Relaxed structures from a DFT study of these cases:
- RuO4 adsorbed on a full inhibitor layer of CF3COOH (bound by CF3COOH + OH* → C2O2F3* + H2O; 3.4 per nm²) on amorphous SiO2 with 4.1 OH per nm²
- the reaction O-H* + RuO4 → O-RuO3(OH)* at a full inhibitor layer of CF3COOH (bound by CF3COOH + OH* → C2O2F3* + H2O; 3.4 per nm²) on amorphous SiO2 with 4.1 OH per nm²
- RuO4 adsorbed on a full inhibitor layer of CF3COOH (bound by CF3COOH + OH* → C2O2F3* + H2O; 3.4 per nm²), less one molecule per cell, on amorphous SiO2 with 4.1 OH per nm²
- the reaction O-H* + RuO4 → O-RuO3(OH)* at a full inhibitor layer of CF3COOH (bound by CF3COOH + OH* → C2O2F3* + H2O; 3.4 per nm²), less one molecule per cell, on amorphous SiO2 with 4.1 OH per nm²

They can include metastable forms and reference structures, such as a clean host or a free molecule. Learned potentials proposed many of the starting structures, and made any amorphous part.

A slab (C8F12H8O64Si29), relaxed in r2SCAN+rVV10 with the first 34 atoms held:
121
Lattice="12.0481 0 0 -0.1842 12.0409 0 0 0 27.5" pbc="T T F"
H 6.495 8.504 6
H 1.397 2.37 6.221
H 5.891 4.253 6.189
H 11.44 11.547 6.235
O 0.269 11.591 6.618
O 0.771 2.226 6.933
O 8.161 3.645 7.092
H 10.633 4.226 7.212
Si 6.606 3.958 7.436
Si 6.571 8.685 7.449
Si 0.771 0.764 7.654
O 7.192 10.182 7.743
H 2.94 4.14 7.884
Si 9.444 3.98 8.027
O 5.941 2.668 8.148
O 7.549 7.546 8.092
O 5.076 8.57 8.086
O 2.237 0.405 8.21
O 6.488 5.182 8.481
O 9.145 0.083 8.704
O 11.695 0.874 8.784
O 9.067 5.368 8.81
O 3.884 10.753 8.875
O 9.703 2.679 8.951
Si 7.654 6.183 8.968
Si 7.948 10.878 9
Si 3.326 0.06 9.347
Si 10.2 1.178 9.301
Si 4.285 9.267 9.312
O 8.806 9.659 9.647
O 2.968 8.441 9.835
O 6.863 11.426 10.101
O 5.329 9.28 10.562
O 2.308 11.819 10.685
Si 2.999 4.293 9.334
O 2.982 5.889 9.473
O 4.47 1.166 9.657
Si 5.355 2.519 9.66
O 4.376 3.751 9.986
O 1.797 3.583 10.161
O 7.31 6.453 10.519
Si 2.849 7.025 10.582
O 6.536 2.637 10.779
O 10.336 1.092 10.905
Si 9.2 9.476 11.215
O 1.417 6.806 11.318
O 10.692 9.984 11.477
O 11.736 3.266 11.586
O 4.142 7.027 11.573
Si 1.309 3.302 11.686
O 9.012 7.961 11.736
Si 7.094 11.476 11.715
O 9.046 3.159 11.777
Si 10.46 2.348 11.934
Si 4.969 8.398 11.918
Si 7.598 2.447 11.982
Si 7.667 7.086 11.952
Si 2.011 0.279 12.143
O 7.911 0.868 12.082
O 8.185 10.366 12.089
O 1.969 1.914 12.226
O 0.321 11.799 12.307
O 6.41 7.957 12.507
O 1.716 4.571 12.648
O 5.855 11.28 12.735
Si 1.198 6.113 12.773
Si 11.445 10.582 12.773
O 3.987 9.228 12.888
O 7.978 5.924 13.026
O 2.775 11.59 13.229
O 0.277 9.338 13.311
O 10.746 1.776 13.417
O 11.725 6.115 13.372
O 7.064 2.836 13.476
O 1.945 7.163 13.776
O 10.372 11.202 13.849
Si 3.37 10.277 13.967
Si 10.238 0.642 14.432
Si 1.164 8.485 14.367
Si 5.939 11.315 14.394
O 9.289 4.194 14.498
Si 8.614 5.647 14.467
O 8.734 1.066 14.816
Si 7.348 1.884 14.765
O 6.163 0.82 14.858
Si 11.295 6.549 14.888
O 9.7 6.77 14.908
O 2.287 9.498 14.899
O 4.559 10.71 14.95
O 7.232 10.561 14.963
H 7.193 9.6 15.067
O 1.048 0.305 15.261
O 6.873 7.832 15.331
H 9.541 3.818 15.366
O 0.064 7.855 15.394
O 7.372 5.663 15.605
C 6.651 6.753 15.808
O 10.983 0.717 15.921
O 11.761 5.273 15.855
C 0.21 0.405 16.113
O 7.206 2.758 16.175
F 4.773 5.41 16.339
C 5.456 6.485 16.748
F 4.64 7.531 16.764
F 0.348 3.028 17.024
O 9.262 3.259 16.961
C 8.076 3.083 17.104
C 11.515 5.238 17.172
C 0.521 0.081 17.592
F 0.271 10.785 17.727
C 0.271 4.098 17.832
O 10.814 5.989 17.778
F 1.75 0.478 17.907
F 5.904 6.26 17.988
F 1.521 4.531 18.057
F 11.704 0.63 18.439
F 6.12 3.403 18.44
C 7.433 3.21 18.506
F 11.777 3.732 18.98
F 7.666 2.069 19.17
F 7.991 4.216 19.17

A slab (C8F12H8O68RuSi29), relaxed in r2SCAN+rVV10 with the first 34 atoms held:
126
Lattice="12.0481 0 0 -0.1842 12.0409 0 0 0 27.5" pbc="T T F"
H 6.495 8.504 6
H 1.397 2.37 6.221
H 5.891 4.253 6.189
H 11.44 11.547 6.235
O 0.269 11.591 6.618
O 0.771 2.226 6.933
O 8.161 3.645 7.092
H 10.633 4.226 7.212
Si 6.606 3.958 7.436
Si 6.571 8.685 7.449
Si 0.771 0.764 7.654
O 7.192 10.182 7.743
H 2.94 4.14 7.884
Si 9.444 3.98 8.027
O 5.941 2.668 8.148
O 7.549 7.546 8.092
O 5.076 8.57 8.086
O 2.237 0.405 8.21
O 6.488 5.182 8.481
O 9.145 0.083 8.704
O 11.695 0.874 8.784
O 9.067 5.368 8.81
O 3.884 10.753 8.875
O 9.703 2.679 8.951
Si 7.654 6.183 8.968
Si 7.948 10.878 9
Si 3.326 0.06 9.347
Si 10.2 1.178 9.301
Si 4.285 9.267 9.312
O 8.806 9.659 9.647
O 2.968 8.441 9.835
O 6.863 11.426 10.101
O 5.329 9.28 10.562
O 2.308 11.819 10.685
Si 3.02 4.298 9.331
O 3.028 5.894 9.462
O 4.469 1.162 9.654
Si 5.357 2.51 9.653
O 4.386 3.743 9.991
O 1.809 3.603 10.156
O 7.328 6.44 10.528
Si 2.859 7.022 10.573
O 6.56 2.602 10.737
O 10.348 1.108 10.906
Si 9.171 9.487 11.221
O 1.409 6.782 11.272
O 10.633 10.054 11.524
O 11.744 3.289 11.56
O 4.132 7.038 11.588
O 9.045 3.189 11.743
Si 1.316 3.314 11.674
O 9.019 7.97 11.729
Si 7.074 11.506 11.713
Si 7.61 2.449 11.95
Si 10.458 2.385 11.908
Si 4.987 8.391 11.928
Si 7.699 7.058 11.964
Si 1.991 0.284 12.134
O 7.961 0.87 12.068
O 8.101 10.327 12.101
O 1.966 1.921 12.217
O 0.288 11.841 12.315
O 6.424 7.917 12.525
O 1.714 4.577 12.648
Si 1.185 6.117 12.736
O 5.8 11.396 12.702
Si 11.384 10.66 12.819
O 4.036 9.248 12.907
O 8.112 5.928 13.033
O 2.734 11.576 13.221
O 11.709 6.086 13.347
O 10.712 1.871 13.417
O 7.027 2.865 13.398
O 0.191 9.411 13.387
O 1.894 7.21 13.716
O 10.292 11.314 13.865
H 8.106 9.36 14.001
Si 3.36 10.279 13.968
Si 10.171 0.765 14.445
O 5.504 5.165 14.429
Si 1.118 8.508 14.362
Si 5.859 11.465 14.361
Si 8.534 5.617 14.548
O 8.995 4.077 14.695
O 8.482 8.769 14.685
O 6.071 0.959 14.831
Si 7.279 2.02 14.759
O 7.194 10.718 14.817
O 8.674 1.191 14.852
Si 11.364 6.453 14.898
O 2.282 9.481 14.887
O 4.52 10.801 14.946
O 9.789 6.476 15.121
O 0.944 0.047 15.275
C 5.974 5.868 15.271
O 0.043 7.817 15.384
H 9.544 3.935 15.497
O 7.268 6.064 15.534
F 5 7.969 15.515
O 0.063 5.281 15.834
O 10.99 0.872 15.897
C 0.128 0.318 16.109
O 7.037 2.988 16.09
C 5.094 6.778 16.153
F 3.872 6.283 16.285
Ru 8.001 9.67 16.303
C 11.74 4.348 16.676
O 9.01 10.933 16.743
O 10.645 3.863 16.805
F 1.4 2.759 16.866
O 8.677 8.312 17.032
O 6.525 9.82 17.087
C 6.92 2.484 17.323
F 5.609 7 17.36
C 0.886 3.827 17.512
F 1.844 4.735 17.646
C 0.157 11.99 17.594
O 7.132 1.36 17.664
F 5.318 4.149 17.845
F 11.784 10.719 17.754
F 1.63 0.002 17.91
C 6.469 3.605 18.283
F 7.394 4.576 18.322
F 11.703 0.727 18.424
F 0.477 3.441 18.712
F 6.281 3.142 19.506

A slab (C8F12H8O68RuSi29), relaxed in r2SCAN+rVV10 with the first 34 atoms held:
126
Lattice="12.0481 0 0 -0.1842 12.0409 0 0 0 27.5" pbc="T T F"
H 6.495 8.504 6
H 1.397 2.37 6.221
H 5.891 4.253 6.189
H 11.44 11.547 6.235
O 0.269 11.591 6.618
O 0.771 2.226 6.933
O 8.161 3.645 7.092
H 10.633 4.226 7.212
Si 6.606 3.958 7.436
Si 6.571 8.685 7.449
Si 0.771 0.764 7.654
O 7.192 10.182 7.743
H 2.94 4.14 7.884
Si 9.444 3.98 8.027
O 5.941 2.668 8.148
O 7.549 7.546 8.092
O 5.076 8.57 8.086
O 2.237 0.405 8.21
O 6.488 5.182 8.481
O 9.145 0.083 8.704
O 11.695 0.874 8.784
O 9.067 5.368 8.81
O 3.884 10.753 8.875
O 9.703 2.679 8.951
Si 7.654 6.183 8.968
Si 7.948 10.878 9
Si 3.326 0.06 9.347
Si 10.2 1.178 9.301
Si 4.285 9.267 9.312
O 8.806 9.659 9.647
O 2.968 8.441 9.835
O 6.863 11.426 10.101
O 5.329 9.28 10.562
O 2.308 11.819 10.685
Si 3.019 4.297 9.331
O 3.026 5.893 9.462
O 4.47 1.162 9.654
Si 5.357 2.51 9.653
O 4.386 3.744 9.99
O 1.809 3.6 10.156
O 7.329 6.438 10.529
Si 2.858 7.022 10.573
O 6.561 2.605 10.736
O 10.349 1.107 10.905
Si 9.171 9.488 11.222
O 1.409 6.782 11.272
O 10.634 10.051 11.523
O 11.746 3.286 11.563
O 4.132 7.038 11.587
O 9.049 3.188 11.741
Si 1.318 3.312 11.675
O 9.018 7.971 11.732
Si 7.074 11.508 11.713
Si 10.46 2.382 11.909
Si 7.612 2.452 11.948
Si 4.987 8.391 11.928
Si 7.699 7.057 11.966
Si 1.99 0.283 12.134
O 7.96 0.873 12.067
O 8.1 10.328 12.101
O 1.967 1.92 12.219
O 0.287 11.84 12.314
O 6.423 7.915 12.524
O 1.716 4.577 12.647
Si 1.186 6.116 12.736
O 5.799 11.4 12.701
Si 11.386 10.657 12.818
O 4.04 9.249 12.909
O 8.111 5.927 13.037
O 2.731 11.574 13.222
O 11.711 6.084 13.348
O 10.714 1.864 13.417
O 7.032 2.871 13.397
O 0.196 9.41 13.384
O 1.897 7.208 13.716
O 10.29 11.307 13.862
H 8.054 9.32 14.008
Si 3.361 10.28 13.968
Si 10.17 0.757 14.444
O 5.487 5.175 14.45
Si 1.122 8.507 14.361
Si 5.856 11.473 14.359
Si 8.543 5.611 14.548
O 9.021 4.076 14.681
O 8.402 8.726 14.702
O 6.066 0.969 14.828
O 8.673 1.186 14.845
Si 7.282 2.021 14.755
O 7.194 10.731 14.82
Si 11.367 6.453 14.899
O 2.287 9.477 14.888
O 4.52 10.807 14.946
O 9.792 6.478 15.124
O 0.928 0.003 15.289
C 5.981 5.865 15.289
O 0.046 7.819 15.383
H 9.565 3.932 15.486
O 7.279 6.034 15.543
F 5.048 7.985 15.54
O 0.071 5.283 15.832
O 10.985 0.867 15.896
C 0.116 0.301 16.119
O 7.057 2.99 16.088
C 5.129 6.793 16.18
F 3.899 6.32 16.33
Ru 7.966 9.669 16.311
C 11.753 4.343 16.67
O 9.059 10.873 16.718
F 1.402 2.742 16.847
O 10.659 3.857 16.802
O 8.563 8.284 17.057
O 6.513 9.923 17.112
C 6.984 2.486 17.324
F 5.663 7.012 17.379
C 0.904 3.817 17.495
F 1.872 4.717 17.613
C 0.148 12.001 17.61
O 7.193 1.359 17.655
F 11.809 10.723 17.79
F 1.618 0.054 17.93
F 5.451 4.196 17.904
C 6.597 3.614 18.303
F 7.554 4.554 18.317
F 11.669 0.733 18.425
F 0.507 3.44 18.701
F 6.432 3.151 19.53
